Relaxed structures from a DFT study of In on Si's site at the Si core of the basal 30° Shockley partial in SiC (P63mc)

They can include metastable forms and reference structures, such as a clean host or a free molecule. Learned potentials proposed many of the starting structures, and made any amorphous part.

The defect in the dipole's cell (C448InSi447, net moment 1 μB), relaxed in r2SCAN:
896
Lattice="19.1785 -20.1684 -0.681 18.2296 20.1684 0.7312 0 0 12.3107" pbc="T T T"
C 20.709 -0.311 0.017
Si 11.868 0.265 0.047
Si 17.144 0.312 0.034
Si 20.81 -2.201 0.136
C 15.395 -0.33 0.089
C 17.272 -17.956 0.192
Si 20.836 -17.333 0.194
C 20.887 -15.443 0.248
C 20.892 -5.353 0.24
Si 19.102 -4.729 0.228
C 19.046 -2.833 0.16
C 24.392 -2.795 0.202
Si 15.489 -2.218 0.194
Si 26.174 -2.166 0.19
C 15.554 -15.431 0.287
Si 19.114 -14.809 0.259
C 19.141 -12.913 0.29
C 24.501 -12.929 0.311
Si 15.587 -12.284 0.326
Si 20.925 -12.291 0.29
C 15.593 -10.401 0.325
C 20.931 -10.399 0.3
Si 17.369 -9.77 0.301
Si 22.713 -9.765 0.32
C 17.361 -7.878 0.283
C 22.703 -7.863 0.313
Si 15.582 -7.259 0.298
Si 20.917 -7.245 0.281
C 15.56 -5.374 0.272
Si 13.781 -4.754 0.312
Si 24.465 -4.699 0.276
C 13.74 -2.862 0.276
Si 10.25 -2.317 0.337
C 13.807 -12.896 0.367
C 10.257 -10.387 0.43
C 26.287 -10.407 0.38
Si 12.037 -9.77 0.377
Si 28.071 -9.77 0.445
C 12.033 -7.89 0.357
Si 10.253 -7.283 0.418
Si 26.279 -7.222 0.387
C 10.249 -5.412 0.422
C 26.267 -5.319 0.354
C 28.065 -7.859 0.469
Si 8.479 -4.783 0.496
C 8.487 -2.906 0.535
C 31.687 -5.368 0.593
Si 29.915 -4.701 0.562
Si 8.667 0.248 0.592
C 3.223 -2.845 0.665
Si 5 -2.221 0.65
Si 31.782 -2.205 0.722
C 5.075 -0.328 0.748
C 30.063 -2.865 0.78
C 31.881 -0.292 0.845
Si 3.326 0.312 0.776
Si 35.423 0.32 0.837
Si 30.162 0.403 0.913
C 3.426 2.202 0.873
Si 7.05 2.787 0.937
C 8.848 2.114 0.989
C 30.221 2.286 1.047
Si 33.744 2.847 0.963
C 7.09 4.683 0.994
Si 5.303 5.337 0.963
Si 7.112 7.858 1.037
Si 10.698 5.296 1.121
Si 32.023 5.385 1.073
C 10.691 7.209 1.121
Si 28.496 2.986 1.158
C 28.488 4.835 1.173
Si 26.707 5.43 1.248
C 26.708 7.304 1.237
Si 12.473 7.852 1.204
Si 28.488 7.911 1.177
C 12.466 9.751 1.213
Si 24.926 10.402 1.23
C 24.93 12.282 1.225
Si 12.477 12.916 1.243
C 24.991 2.264 1.329
C 12.498 4.682 1.258
C 23.18 4.757 1.328
Si 16.077 5.349 1.329
Si 21.401 5.376 1.347
C 16.053 7.244 1.284
C 21.383 7.266 1.312
Si 17.828 7.876 1.305
Si 23.152 7.901 1.288
C 17.82 9.764 1.293
C 23.15 9.779 1.268
Si 14.251 10.386 1.26
Si 19.597 10.399 1.293
C 14.259 12.283 1.28
C 19.606 12.292 1.3
Si 17.83 12.914 1.308
Si 23.159 12.91 1.271
C 17.857 14.804 1.339
C 23.176 14.792 1.301
Si 16.085 15.437 1.337
Si 21.412 15.431 1.337
C 14.341 2.189 1.424
C 19.705 2.216 1.433
Si 12.524 2.786 1.354
Si 17.916 2.837 1.43
Si 23.213 2.871 1.381
C 17.866 4.726 1.361
C 16.139 17.333 1.399
Si 17.926 17.962 1.415
C 23.348 -0.293 1.538
Si 19.805 0.321 1.539
Si 25.072 0.37 1.456
C 18.005 19.859 1.495
C 18.058 -0.321 1.577
Si 14.451 0.299 1.601
C 19.933 -17.959 1.72
Si 18.169 -17.328 1.739
C 16.39 -2.845 1.733
C 21.714 -2.822 1.701
Si 18.146 -2.21 1.687
Si 23.481 -2.184 1.699
C 12.663 -0.351 1.695
C 18.217 -15.438 1.793
Si 16.449 -14.803 1.825
Si 21.793 -14.816 1.796
C 21.818 -12.918 1.827
Si 18.253 -12.289 1.834
Si 23.606 -12.296 1.848
C 18.259 -10.401 1.839
Si 20.038 -9.768 1.836
C 14.694 -7.879 1.847
C 20.028 -7.872 1.822
Si 18.246 -7.252 1.815
C 18.222 -5.364 1.779
C 23.573 -5.337 1.816
Si 16.439 -4.738 1.792
Si 21.775 -4.719 1.775
C 27.206 -2.736 1.803
Si 12.827 -2.233 1.808
C 16.471 -12.91 1.855
Si 12.926 -12.269 1.917
C 12.927 -10.393 1.908
C 23.608 -10.4 1.865
Si 14.703 -9.768 1.867
Si 25.392 -9.766 1.91
C 25.383 -7.857 1.916
Si 12.913 -7.264 1.884
Si 23.594 -7.235 1.857
C 12.893 -5.378 1.867
Si 11.113 -4.756 1.944
Si 27.19 -4.671 1.891
Si 9.364 -9.771 1.977
C 9.362 -7.896 1.963
Si 7.59 -7.274 2.023
Si 28.962 -7.232 2.029
C 7.599 -5.4 2.046
C 28.97 -5.336 2.049
C 11.066 -2.831 1.951
Si 5.84 -4.749 2.105
Si 7.666 -2.258 2.117
Si 32.59 -4.721 2.156
C 5.878 -2.856 2.163
C 32.677 -2.824 2.248
Si 2.351 -2.209 2.215
Si 29.071 -2.183 2.156
C 7.828 -0.367 2.195
Si 34.453 -2.203 2.276
C 2.422 -0.314 2.293
Si 0.669 0.318 2.316
Si 6.026 0.287 2.277
C 29.236 -0.277 2.422
C 34.527 -0.303 2.368
Si 32.768 0.333 2.401
C 6.126 2.174 2.444
Si 4.345 2.819 2.428
Si 27.615 0.552 2.499
C 32.851 2.225 2.501
C 4.394 4.712 2.486
Si 9.781 2.726 2.619
Si 31.108 2.886 2.578
C 9.792 4.644 2.624
C 31.131 4.768 2.623
Si 8.001 5.308 2.557
C 8.008 7.218 2.582
Si 9.793 7.848 2.65
C 27.608 2.366 2.713
Si 29.375 5.428 2.702
C 29.377 7.302 2.708
C 9.787 9.752 2.675
Si 11.57 10.39 2.743
Si 25.836 2.93 2.84
C 25.826 4.797 2.806
Si 13.395 5.329 2.799
C 13.376 7.229 2.759
C 24.043 7.285 2.824
Si 15.155 7.865 2.811
Si 20.492 7.886 2.848
Si 25.816 7.909 2.782
C 15.146 9.756 2.806
C 20.487 9.771 2.831
C 25.815 9.78 2.761
Si 16.926 10.393 2.829
Si 22.262 10.404 2.812
C 11.57 12.295 2.768
C 16.935 12.289 2.842
C 22.269 12.291 2.812
Si 15.155 12.913 2.828
Si 20.497 12.915 2.84
C 11.607 2.135 2.897
C 22.353 2.232 2.939
C 15.191 4.713 2.868
C 20.526 4.737 2.898
Si 18.744 5.362 2.893
Si 24.05 5.402 2.851
C 18.721 7.255 2.852
C 15.186 14.804 2.861
C 20.52 14.801 2.87
Si 18.752 15.435 2.887
C 18.801 17.33 2.945
C 26.046 -0.254 3.017
C 17.037 2.206 2.978
Si 15.239 2.824 2.952
Si 20.572 2.849 2.958
C 15.403 -0.334 3.133
C 20.698 -0.311 3.097
Si 17.148 0.311 3.091
Si 22.442 0.338 3.056
C 19.042 -2.834 3.241
Si 20.804 -2.2 3.217
C 17.274 -17.955 3.27
Si 20.838 -17.333 3.27
C 20.889 -15.443 3.325
Si 19.115 -14.809 3.337
C 15.561 -5.375 3.346
C 20.889 -5.355 3.319
Si 19.099 -4.729 3.308
C 13.74 -2.866 3.333
C 24.441 -2.79 3.261
Si 15.488 -2.222 3.259
Si 26.235 -2.144 3.277
Si 11.792 0.255 3.296
C 15.556 -15.43 3.365
C 13.808 -12.896 3.445
C 19.141 -12.913 3.368
C 24.499 -12.927 3.389
Si 15.588 -12.284 3.402
Si 20.926 -12.291 3.367
C 15.593 -10.4 3.4
C 20.93 -10.4 3.378
Si 17.369 -9.771 3.378
Si 22.712 -9.767 3.398
C 12.033 -7.89 3.434
C 17.36 -7.878 3.359
C 22.701 -7.866 3.39
Si 15.582 -7.26 3.375
Si 20.915 -7.246 3.359
C 26.277 -5.306 3.426
Si 13.781 -4.757 3.384
Si 24.474 -4.697 3.35
C 10.256 -10.386 3.508
C 26.286 -10.41 3.458
Si 12.037 -9.77 3.453
Si 28.07 -9.774 3.524
C 28.063 -7.865 3.549
Si 10.253 -7.284 3.487
Si 26.282 -7.219 3.462
C 10.248 -5.415 3.493
Si 8.476 -4.789 3.585
Si 29.89 -4.698 3.618
C 8.475 -2.917 3.646
Si 10.229 -2.315 3.598
C 31.672 -5.347 3.669
C 3.225 -2.844 3.736
C 29.934 -2.792 3.714
Si 5.002 -2.221 3.719
Si 31.755 -2.192 3.774
C 5.085 -0.327 3.792
Si 3.331 0.312 3.833
Si 8.594 0.263 3.841
C 31.849 -0.29 3.925
Si 35.427 0.322 3.916
C 3.429 2.201 3.947
Si 30.101 0.368 4.008
Si 7.036 2.802 4.022
Si 33.746 2.849 4.042
Si 5.3 5.341 4.041
C 8.813 2.138 4.085
C 30.205 2.252 4.112
C 7.082 4.693 4.073
Si 7.111 7.856 4.115
C 10.219 -0.506 4.161
Si 28.479 2.937 4.246
C 28.484 4.807 4.249
Si 10.7 5.295 4.195
Si 32.024 5.385 4.153
C 10.691 7.209 4.197
C 12.504 4.687 4.329
Si 26.71 5.421 4.327
C 26.709 7.298 4.314
Si 12.473 7.851 4.281
Si 28.487 7.912 4.255
C 12.466 9.75 4.291
C 23.15 9.778 4.345
Si 14.249 10.389 4.338
Si 24.926 10.403 4.307
C 24.93 12.283 4.301
Si 12.471 12.924 4.321
Si 23.16 12.91 4.346
C 24.994 2.261 4.402
Si 12.537 2.796 4.426
C 17.864 4.725 4.439
C 23.181 4.756 4.405
Si 16.075 5.348 4.407
Si 21.402 5.375 4.424
C 16.053 7.244 4.362
C 21.384 7.266 4.389
Si 17.827 7.876 4.383
Si 23.153 7.9 4.365
C 17.819 9.764 4.371
Si 19.597 10.399 4.371
C 14.254 12.29 4.357
C 19.606 12.292 4.378
Si 17.83 12.914 4.386
C 17.859 14.803 4.417
C 23.177 14.793 4.374
Si 16.088 15.437 4.415
Si 21.413 15.432 4.412
Si 25.097 0.369 4.524
C 14.358 2.191 4.496
C 19.702 2.216 4.512
Si 17.913 2.836 4.509
Si 23.218 2.869 4.456
C 16.152 17.333 4.483
Si 17.934 17.963 4.497
C 23.356 -0.291 4.596
Si 19.793 0.32 4.618
C 18.007 19.859 4.575
C 18.039 -0.32 4.657
Si 14.537 0.298 4.664
C 19.937 -17.96 4.797
Si 18.172 -17.329 4.817
Si 21.778 -4.72 4.849
C 16.377 -2.842 4.811
C 21.726 -2.822 4.769
Si 18.135 -2.209 4.765
Si 23.5 -2.181 4.763
C 12.848 -0.366 4.752
C 18.218 -15.439 4.871
Si 16.45 -14.802 4.903
Si 21.79 -14.812 4.875
C 16.472 -12.909 4.933
C 21.816 -12.916 4.905
Si 18.253 -12.289 4.912
Si 23.606 -12.297 4.926
C 18.258 -10.401 4.916
C 23.608 -10.401 4.943
Si 14.708 -9.774 4.945
Si 20.037 -9.769 4.914
C 14.705 -7.891 4.924
C 20.026 -7.874 4.899
Si 18.244 -7.253 4.892
Si 23.594 -7.236 4.931
C 12.927 -5.417 4.945
C 18.217 -5.364 4.857
C 23.576 -5.339 4.887
Si 16.433 -4.737 4.871
C 27.191 -2.735 4.891
Si 12.873 -2.26 4.882
Si 12.926 -12.268 4.993
C 12.928 -10.392 4.985
Si 25.392 -9.766 4.986
C 9.365 -7.889 5.042
C 25.383 -7.855 4.99
Si 12.93 -7.284 4.961
Si 11.153 -4.836 5.018
Si 27.185 -4.667 4.974
C 11.167 -3.008 5.021
Si 9.365 -9.767 5.055
Si 7.588 -7.276 5.102
Si 28.962 -7.231 5.104
C 7.591 -5.404 5.126
C 28.97 -5.327 5.119
Si 5.83 -4.755 5.184
Si 32.585 -4.723 5.233
C 5.845 -2.869 5.243
Si 7.603 -2.251 5.199
Si 29.022 -2.151 5.218
C 32.646 -2.826 5.301
Si 2.362 -2.209 5.293
Si 34.442 -2.203 5.342
C 7.616 -0.358 5.295
C 2.442 -0.313 5.369
C 34.525 -0.305 5.437
Si 0.679 0.318 5.393
Si 5.93 0.303 5.368
C 29.155 -0.256 5.51
Si 32.771 0.331 5.471
C 6.102 2.188 5.524
Si 4.334 2.831 5.509
C 32.849 2.223 5.574
Si 31.101 2.869 5.646
C 4.388 4.719 5.564
Si 8.003 5.308 5.634
Si 9.8 2.739 5.686
C 9.797 4.651 5.701
C 31.129 4.758 5.694
C 8.008 7.218 5.659
Si 9.794 7.845 5.727
C 27.589 2.373 5.789
Si 29.374 5.424 5.77
C 13.375 7.227 5.838
C 29.378 7.299 5.781
C 9.788 9.749 5.752
C 25.816 9.781 5.838
Si 11.569 10.39 5.82
C 11.569 12.298 5.845
C 10.245 -0.515 5.9
Si 25.834 2.931 5.912
C 15.19 4.712 5.949
C 25.821 4.799 5.884
Si 13.393 5.325 5.88
Si 24.05 5.403 5.928
C 18.722 7.255 5.929
C 24.042 7.286 5.902
Si 15.154 7.865 5.888
Si 20.493 7.885 5.926
Si 25.817 7.908 5.858
C 15.144 9.757 5.883
C 20.487 9.77 5.909
Si 16.926 10.394 5.906
Si 22.263 10.404 5.889
C 16.934 12.29 5.919
C 22.271 12.292 5.89
Si 15.154 12.915 5.906
Si 20.498 12.915 5.917
C 15.182 14.807 5.937
C 20.523 14.802 5.947
C 11.638 2.154 5.956
C 22.358 2.23 6.015
Si 15.235 2.823 6.032
Si 20.576 2.848 6.035
C 20.528 4.736 5.975
Si 18.745 5.361 5.97
Si 18.756 15.436 5.965
C 18.811 17.33 6.023
C 25.946 -0.287 6.061
Si 22.45 0.335 6.122
Si 27.588 0.552 6.147
C 17.035 2.206 6.061
C 15.395 -0.33 6.244
C 20.702 -0.312 6.169
Si 11.869 0.265 6.203
Si 17.145 0.312 6.189
C 17.273 -17.955 6.345
C 19.042 -2.834 6.311
C 24.422 -2.804 6.336
Si 15.488 -2.219 6.349
Si 20.805 -2.202 6.285
Si 20.836 -17.333 6.35
C 15.555 -15.431 6.441
C 20.888 -15.443 6.404
Si 19.115 -14.809 6.415
C 19.141 -12.913 6.446
Si 20.925 -12.291 6.445
C 17.36 -7.878 6.439
Si 20.915 -7.247 6.435
C 15.56 -5.374 6.427
C 20.889 -5.357 6.393
Si 19.1 -4.73 6.382
Si 24.467 -4.704 6.427
C 13.74 -2.862 6.432
Si 26.205 -2.151 6.353
C 13.808 -12.895 6.52
C 24.501 -12.93 6.467
Si 15.587 -12.284 6.481
C 15.592 -10.4 6.481
C 20.93 -10.4 6.455
C 26.286 -10.412 6.534
Si 12.037 -9.77 6.532
Si 17.369 -9.771 6.457
Si 22.712 -9.767 6.475
C 12.033 -7.89 6.512
C 22.7 -7.867 6.466
Si 15.582 -7.259 6.454
Si 26.281 -7.221 6.538
C 26.273 -5.309 6.502
Si 13.78 -4.754 6.467
Si 10.25 -2.317 6.493
C 10.257 -10.388 6.584
Si 28.069 -9.776 6.6
C 28.062 -7.868 6.621
Si 10.253 -7.283 6.574
C 10.249 -5.412 6.577
C 31.674 -5.351 6.747
Si 8.479 -4.783 6.652
Si 29.891 -4.703 6.687
C 8.487 -2.906 6.691
C 29.936 -2.802 6.722
Si 8.667 0.248 6.747
C 3.225 -2.845 6.821
Si 5.001 -2.221 6.806
Si 31.758 -2.2 6.842
C 5.075 -0.328 6.904
Si 3.327 0.312 6.932
C 31.879 -0.298 6.991
Si 35.423 0.322 6.991
C 3.426 2.202 7.028
Si 30.144 0.344 7.072
C 8.848 2.114 7.144
Si 7.051 2.786 7.092
Si 33.744 2.847 7.117
C 7.09 4.683 7.15
Si 5.303 5.336 7.118
C 30.205 2.247 7.184
Si 32.023 5.385 7.224
Si 7.111 7.855 7.192
Si 28.483 2.971 7.309
C 28.491 4.827 7.325
Si 10.698 5.295 7.276
C 10.691 7.208 7.277
Si 28.488 7.909 7.331
C 12.498 4.682 7.414
Si 26.71 5.423 7.402
C 16.054 7.244 7.438
C 26.709 7.3 7.391
Si 12.473 7.851 7.359
Si 23.153 7.899 7.443
C 12.466 9.75 7.368
C 17.82 9.764 7.447
C 23.15 9.777 7.423
Si 14.249 10.389 7.415
Si 19.597 10.399 7.448
Si 24.926 10.402 7.385
C 14.255 12.289 7.435
C 24.93 12.282 7.38
Si 12.472 12.922 7.4
Si 23.16 12.91 7.426
C 24.997 2.252 7.482
Si 12.524 2.785 7.51
Si 23.222 2.866 7.535
C 17.866 4.725 7.516
C 23.182 4.753 7.483
Si 16.077 5.349 7.484
Si 21.403 5.374 7.502
C 21.384 7.265 7.467
Si 17.828 7.876 7.46
C 19.606 12.292 7.455
Si 17.83 12.914 7.463
C 17.859 14.803 7.492
C 23.177 14.792 7.456
Si 16.087 15.437 7.491
Si 21.413 15.431 7.492
C 16.15 17.333 7.548
Si 25.068 0.35 7.606
C 14.341 2.189 7.579
C 19.706 2.215 7.589
Si 17.917 2.837 7.586
Si 17.932 17.963 7.569
C 18.005 19.859 7.648
C 18.059 -0.322 7.734
C 23.337 -0.3 7.686
Si 19.807 0.32 7.695
C 21.708 -2.826 7.841
Si 18.146 -2.211 7.841
Si 23.474 -2.191 7.833
Si 14.452 0.299 7.757
C 19.932 -17.959 7.875
Si 18.168 -17.329 7.894
C 18.216 -15.439 7.949
C 18.222 -5.364 7.934
Si 16.439 -4.738 7.948
Si 21.773 -4.722 7.924
C 16.39 -2.846 7.888
C 12.663 -0.351 7.851
Si 16.449 -14.803 7.98
Si 21.793 -14.817 7.952
C 16.471 -12.911 8.01
C 21.818 -12.918 7.982
Si 18.252 -12.289 7.989
Si 23.605 -12.297 8.003
C 18.259 -10.401 7.994
C 23.606 -10.402 8.02
Si 14.703 -9.768 8.022
Si 20.038 -9.769 7.992
C 14.694 -7.879 8.002
C 20.028 -7.873 7.977
Si 12.913 -7.264 8.039
Si 18.246 -7.253 7.97
Si 23.593 -7.239 8.008
C 12.893 -5.378 8.023
C 23.57 -5.344 7.963
Si 27.186 -4.672 8.048
C 27.195 -2.732 7.962
Si 12.827 -2.233 7.964
Si 12.926 -12.269 8.07
C 12.927 -10.393 8.063
Si 9.364 -9.771 8.132
Si 25.391 -9.769 8.062
C 9.363 -7.897 8.118
C 25.38 -7.863 8.063
Si 11.113 -4.756 8.1
C 11.067 -2.831 8.107
Si 7.59 -7.274 8.178
Si 28.961 -7.237 8.177
C 7.599 -5.4 8.201
C 28.968 -5.344 8.183
Si 5.84 -4.749 8.261
Si 32.59 -4.726 8.311
C 5.878 -2.856 8.319
Si 7.666 -2.258 8.273
Si 29.07 -2.183 8.269
C 32.672 -2.828 8.364
Si 2.351 -2.209 8.371
Si 34.45 -2.204 8.412
C 7.827 -0.367 8.351
C 2.421 -0.314 8.448
Si 6.026 0.287 8.432
C 34.527 -0.305 8.518
Si 0.668 0.318 8.471
Si 27.635 0.536 8.522
C 29.275 -0.297 8.62
Si 32.767 0.327 8.556
C 6.126 2.174 8.599
C 32.85 2.223 8.649
Si 4.344 2.819 8.584
C 4.394 4.711 8.642
Si 31.105 2.882 8.715
Si 8.001 5.307 8.713
C 8.008 7.218 8.737
Si 9.781 2.726 8.774
C 9.792 4.644 8.78
C 31.131 4.767 8.766
Si 9.793 7.847 8.805
C 9.787 9.75 8.83
C 27.62 2.362 8.875
Si 29.375 5.426 8.852
C 13.376 7.229 8.914
C 29.377 7.301 8.862
Si 25.817 7.907 8.936
C 25.815 9.779 8.916
Si 11.57 10.389 8.897
C 11.57 12.293 8.922
Si 25.853 2.92 8.989
C 15.192 4.712 9.023
C 25.828 4.793 8.96
Si 13.395 5.328 8.954
Si 18.745 5.361 9.047
Si 24.053 5.399 9.005
C 18.722 7.254 9.006
C 24.043 7.283 8.98
Si 15.155 7.864 8.965
Si 20.493 7.885 9.003
C 15.146 9.755 8.96
C 20.487 9.77 8.986
Si 16.927 10.393 8.984
Si 22.262 10.404 8.966
C 16.936 12.288 8.996
C 22.269 12.291 8.967
Si 15.156 12.912 8.984
Si 20.497 12.915 8.995
C 15.187 14.803 9.013
C 20.52 14.801 9.025
Si 18.752 15.435 9.042
C 11.607 2.135 9.052
C 17.038 2.206 9.134
C 22.358 2.229 9.094
Si 15.239 2.824 9.107
Si 20.576 2.847 9.113
C 20.528 4.736 9.053
C 18.801 17.329 9.1
C 26.046 -0.258 9.16
Si 17.149 0.31 9.247
Si 22.45 0.334 9.21
C 15.404 -0.334 9.289
C 20.703 -0.312 9.256
C 17.272 -17.956 9.424
Si 20.837 -17.334 9.426
C 19.044 -2.834 9.395
C 24.393 -2.797 9.387
Si 15.49 -2.222 9.414
Si 20.807 -2.202 9.367
Si 26.175 -2.156 9.415
C 15.554 -15.431 9.519
C 20.888 -15.443 9.481
Si 19.115 -14.809 9.492
C 19.141 -12.914 9.523
C 24.499 -12.926 9.544
Si 20.925 -12.291 9.523
C 20.93 -10.4 9.533
Si 17.37 -9.771 9.534
C 17.361 -7.878 9.515
C 22.702 -7.866 9.546
Si 15.582 -7.259 9.531
Si 20.916 -7.246 9.514
C 15.561 -5.375 9.501
C 20.891 -5.355 9.474
Si 13.782 -4.756 9.54
Si 19.101 -4.729 9.462
Si 24.465 -4.701 9.496
C 13.741 -2.866 9.489
Si 11.792 0.255 9.451
C 13.808 -12.896 9.598
Si 15.587 -12.284 9.557
C 15.593 -10.401 9.555
C 26.287 -10.409 9.612
Si 12.037 -9.771 9.608
Si 22.713 -9.767 9.553
C 12.033 -7.89 9.59
Si 10.253 -7.284 9.642
Si 26.278 -7.229 9.608
C 10.248 -5.415 9.648
C 26.263 -5.333 9.562
C 10.257 -10.386 9.663
Si 28.071 -9.771 9.68
C 28.064 -7.862 9.702
Si 8.477 -4.789 9.74
Si 29.913 -4.728 9.739
C 30.043 -2.896 9.654
C 31.691 -5.378 9.824
C 8.475 -2.917 9.802
Si 10.229 -2.316 9.754
C 3.224 -2.844 9.892
Si 5.001 -2.221 9.875
Si 31.759 -2.209 9.898
C 5.084 -0.327 9.947
Si 3.33 0.311 9.989
Si 8.594 0.263 9.996
C 31.865 -0.297 10.084
Si 35.424 0.319 10.071
C 3.428 2.201 10.103
Si 30.13 0.393 10.155
C 8.813 2.138 10.24
Si 7.036 2.802 10.177
Si 33.743 2.847 10.194
C 7.082 4.693 10.229
Si 5.3 5.341 10.196
C 10.218 -0.506 10.316
C 30.224 2.28 10.251
Si 32.023 5.384 10.302
Si 7.111 7.857 10.27
Si 28.49 2.944 10.385
C 28.486 4.813 10.406
Si 10.7 5.296 10.351
C 10.691 7.209 10.353
Si 12.473 7.851 10.437
Si 28.487 7.912 10.409
C 12.466 9.75 10.447
C 12.504 4.687 10.485
Si 26.711 5.423 10.479
C 16.053 7.243 10.516
C 21.384 7.266 10.544
C 26.709 7.3 10.469
Si 17.828 7.875 10.538
Si 23.152 7.9 10.519
C 17.819 9.763 10.525
C 23.15 9.778 10.5
Si 14.252 10.384 10.493
Si 19.597 10.399 10.526
Si 24.926 10.403 10.462
C 14.261 12.28 10.513
C 19.606 12.291 10.533
C 24.93 12.283 10.456
Si 12.48 12.911 10.478
Si 17.83 12.914 10.541
Si 23.159 12.91 10.501
C 23.176 14.793 10.529
C 25.001 2.268 10.558
Si 12.537 2.796 10.581
Si 23.221 2.869 10.61
C 17.865 4.724 10.594
C 23.181 4.756 10.56
Si 16.076 5.347 10.562
Si 21.403 5.375 10.578
C 17.858 14.803 10.571
Si 16.085 15.436 10.569
Si 21.412 15.432 10.567
C 16.141 17.332 10.631
Si 17.927 17.962 10.65
Si 25.12 0.379 10.666
C 14.357 2.191 10.651
C 19.704 2.215 10.667
Si 17.914 2.835 10.664
C 18.005 19.858 10.729
C 18.042 -0.32 10.814
C 23.376 -0.291 10.761
Si 14.537 0.298 10.819
Si 19.797 0.32 10.775
C 21.722 -2.82 10.925
Si 18.139 -2.209 10.921
Si 23.493 -2.185 10.914
C 12.847 -0.366 10.907
C 19.935 -17.961 10.952
Si 18.169 -17.33 10.972
C 18.217 -15.439 11.026
Si 21.79 -14.812 11.03
Si 18.245 -7.252 11.048
C 18.219 -5.363 11.013
C 23.576 -5.336 11.044
Si 16.434 -4.737 11.026
Si 21.779 -4.718 11.004
C 16.38 -2.842 10.967
C 26.947 -2.818 10.993
Si 12.873 -2.26 11.037
Si 16.448 -14.803 11.058
C 16.471 -12.91 11.088
C 21.816 -12.915 11.06
Si 12.926 -12.269 11.148
Si 18.252 -12.289 11.067
Si 23.605 -12.296 11.082
C 12.928 -10.392 11.141
C 18.258 -10.401 11.072
C 23.608 -10.4 11.099
Si 14.708 -9.774 11.1
Si 20.038 -9.768 11.069
Si 25.392 -9.765 11.142
C 14.705 -7.892 11.08
C 20.027 -7.872 11.055
C 25.384 -7.856 11.145
Si 12.93 -7.284 11.117
Si 23.596 -7.234 11.087
C 12.927 -5.417 11.1
Si 27.142 -4.681 11.113
Si 9.366 -9.767 11.21
C 9.365 -7.888 11.197
Si 11.154 -4.836 11.174
C 11.167 -3.007 11.176
Si 7.588 -7.276 11.258
Si 28.963 -7.214 11.26
C 7.591 -5.404 11.281
C 28.969 -5.303 11.271
Si 5.83 -4.755 11.339
Si 32.584 -4.731 11.387
C 5.845 -2.869 11.398
Si 7.603 -2.251 11.354
Si 2.357 -2.209 11.448
In 28.977 -2.158 11.362
C 32.638 -2.831 11.456
Si 34.433 -2.206 11.495
C 7.615 -0.358 11.451
C 2.44 -0.314 11.525
Si 0.677 0.317 11.548
Si 5.929 0.303 11.523
C 34.529 -0.308 11.596
Si 32.775 0.326 11.627
C 29.208 -0.043 11.695
C 6.101 2.188 11.679
C 32.852 2.222 11.73
Si 4.334 2.831 11.664
C 4.388 4.719 11.719
Si 9.8 2.74 11.842
Si 31.108 2.883 11.796
C 31.131 4.767 11.849
Si 8.003 5.309 11.79
C 8.008 7.219 11.815
C 9.797 4.651 11.856
Si 29.375 5.429 11.924
C 29.377 7.302 11.938
Si 9.793 7.846 11.883
C 9.787 9.75 11.908
C 27.579 2.408 11.956
C 25.816 4.812 12.041
Si 13.393 5.325 12.035
C 13.375 7.226 11.993
Si 15.154 7.863 12.044
Si 25.816 7.91 12.013
C 15.146 9.753 12.039
C 25.816 9.782 11.994
Si 11.568 10.391 11.975
Si 22.262 10.405 12.044
C 11.569 12.296 12.001
C 22.27 12.293 12.045
C 10.245 -0.515 12.055
C 11.638 2.154 12.111
Si 25.822 2.952 12.071
C 15.19 4.712 12.104
C 20.528 4.736 12.13
Si 18.745 5.361 12.125
Si 24.045 5.41 12.083
C 18.722 7.255 12.084
C 24.04 7.29 12.057
Si 20.493 7.886 12.081
C 20.487 9.771 12.064
Si 16.926 10.392 12.062
C 16.936 12.288 12.075
Si 15.156 12.911 12.062
Si 20.497 12.916 12.072
C 15.186 14.803 12.093
C 20.521 14.802 12.103
Si 18.753 15.436 12.12
Si 27.616 0.604 12.18
C 17.035 2.206 12.215
C 22.359 2.231 12.17
Si 15.235 2.823 12.187
Si 20.576 2.848 12.19
C 18.804 17.33 12.178
C 25.998 -0.268 12.251
Si 22.458 0.336 12.28
